Relaxed structures: P63/mmc GaSe(0001) on Pmn21 Cu2HgSiS4(010)

4 cells of GaSe(0001) on 1 of Cu2HgSiS4(010), with [1-100] along [001]; the film is strained by +0.9% and −4.0% in the plane and +1.0% along its normal. The learned potential PET-MAD placed the film on the substrate, for up to three pairs of terminations. DFT then relaxed up to 6 Å on each side of the interface, with the rest of the substrate held and the rest of the film rigid, and the same atoms of each slab alone.

The interface (16 Cu, 24 Ga, 8 Hg, 32 S, 24 Se and 8 Si atoms), relaxed in r2SCAN+rVV10:
112
Lattice="6.249 0 0 0 7.58 0 0 0 61.44" pbc="T T F"
S 5.369 1.705 6.963
S 5.364 5.898 6.955
S 2.037 0.006 7.594
Cu 3.298 1.817 7.727
Cu 3.294 5.772 7.721
Si 6.166 0.009 7.965
Hg 6.185 3.809 8.141
S 2.499 3.794 8.357
Hg 3.177 0.004 10.052
S 5.726 0.001 10.089
Si 3.098 3.795 10.415
S 5.227 3.791 10.573
Cu 0.001 1.874 11.272
Cu 0.004 5.706 11.269
S 2.275 2.069 11.382
S 2.279 5.523 11.381
S 5.402 1.689 13.407
S 5.402 5.891 13.407
Cu 3.132 1.909 13.504
Cu 3.132 5.671 13.504
S 2.106 0 14.235
Si 6.225 0 14.432
Hg 0.042 3.79 14.616
S 2.578 3.79 14.685
S 5.702 0 16.513
Hg 3.166 0 16.583
Si 3.1 3.79 16.767
S 5.23 3.79 16.964
Cu 0.008 1.881 17.695
Cu 0.008 5.699 17.695
S 2.277 2.101 17.792
S 2.277 5.479 17.792
S 5.402 1.689 19.826
S 5.402 5.891 19.826
Cu 3.132 1.909 19.923
Cu 3.132 5.671 19.923
S 2.106 0 20.654
Si 6.225 0 20.852
Hg 0.042 3.79 21.035
S 2.578 3.79 21.105
S 5.702 0 22.933
Hg 3.166 0 23.003
Si 3.1 3.79 23.186
S 5.23 3.79 23.384
Cu 0.008 1.881 24.114
Cu 0.008 5.699 24.114
S 2.277 2.101 24.211
S 2.277 5.479 24.211
S 5.414 1.711 26.249
S 5.413 5.856 26.248
Cu 3.144 1.898 26.341
Cu 3.143 5.668 26.343
S 2.106 7.574 27.041
Si 6.23 7.573 27.229
S 2.601 3.782 27.491
Hg 0.047 3.784 27.563
S 5.646 7.568 29.303
Hg 3.089 7.562 29.44
Si 3.051 3.776 29.596
Cu 0.158 1.956 30.005
S 5.18 3.777 29.985
Cu 0.159 5.597 30
S 2.282 2.077 30.609
S 2.28 5.473 30.612
Se 6.185 1.855 33.495
Se 6.185 5.656 33.497
Se 3.081 7.548 33.526
Se 3.094 3.757 33.562
Ga 4.083 1.854 34.718
Ga 0.949 3.756 34.683
Ga 4.082 5.66 34.718
Ga 0.951 7.546 34.688
Ga 4.083 1.857 37.138
Ga 0.951 3.756 37.122
Ga 4.083 5.655 37.138
Ga 0.955 7.546 37.125
Se 6.199 1.861 38.314
Se 3.075 3.756 38.314
Se 6.199 5.651 38.314
Se 3.075 7.546 38.314
Se 4.063 1.858 41.602
Se 0.939 3.753 41.602
Se 4.063 5.648 41.602
Se 0.939 7.543 41.602
Ga 6.179 1.858 42.788
Ga 3.055 3.753 42.788
Ga 6.179 5.648 42.788
Ga 3.055 7.543 42.788
Ga 6.183 1.865 45.221
Ga 3.059 3.76 45.221
Ga 6.183 5.655 45.221
Ga 3.059 7.55 45.221
Se 4.067 1.866 46.404
Se 0.942 3.761 46.404
Se 4.067 5.656 46.404
Se 0.942 7.551 46.404
Se 6.193 1.864 49.693
Se 3.069 3.759 49.693
Se 6.193 5.654 49.693
Se 3.069 7.549 49.693
Ga 4.075 1.864 50.874
Ga 0.951 3.759 50.874
Ga 4.075 5.654 50.874
Ga 0.951 7.549 50.874
Ga 4.076 1.861 53.311
Ga 0.952 3.756 53.311
Ga 4.076 5.651 53.311
Ga 0.952 7.546 53.311
Se 6.192 1.861 54.497
Se 3.067 3.756 54.497
Se 6.192 5.651 54.497
Se 3.067 7.546 54.497

The strained slab of P63/mmc GaSe(0001) alone (24 Ga and 24 Se atoms), relaxed in r2SCAN+rVV10:
48
Lattice="6.249 0 0 0 7.58 0 0 0 34.56" pbc="T T F"
Se 6.192 1.856 6.787
Se 3.067 3.751 6.787
Se 6.191 5.646 6.787
Se 3.067 7.542 6.787
Ga 4.075 1.855 7.972
Ga 0.95 3.751 7.972
Ga 4.074 5.646 7.973
Ga 0.951 7.54 7.972
Ga 4.081 1.856 10.407
Ga 0.956 3.751 10.407
Ga 4.081 5.646 10.407
Ga 0.956 7.541 10.407
Se 6.197 1.857 11.591
Se 3.073 3.752 11.591
Se 6.197 5.647 11.591
Se 3.073 7.542 11.591
Se 4.062 1.854 14.879
Se 0.937 3.749 14.879
Se 4.062 5.644 14.879
Se 0.937 7.539 14.879
Ga 6.178 1.854 16.064
Ga 3.053 3.749 16.064
Ga 6.178 5.644 16.064
Ga 3.053 7.539 16.064
Ga 6.182 1.861 18.497
Ga 3.057 3.756 18.497
Ga 6.182 5.651 18.497
Ga 3.057 7.545 18.497
Se 4.065 1.861 19.681
Se 0.941 3.756 19.681
Se 4.065 5.651 19.681
Se 0.941 7.546 19.681
Se 6.192 1.86 22.969
Se 3.067 3.755 22.969
Se 6.192 5.65 22.969
Se 3.067 7.545 22.969
Ga 4.074 1.86 24.151
Ga 0.949 3.755 24.151
Ga 4.074 5.65 24.151
Ga 0.949 7.545 24.151
Ga 4.075 1.856 26.587
Ga 0.95 3.751 26.587
Ga 4.075 5.646 26.587
Ga 0.95 7.542 26.587
Se 6.19 1.857 27.773
Se 3.066 3.752 27.773
Se 6.19 5.647 27.773
Se 3.066 7.542 27.773
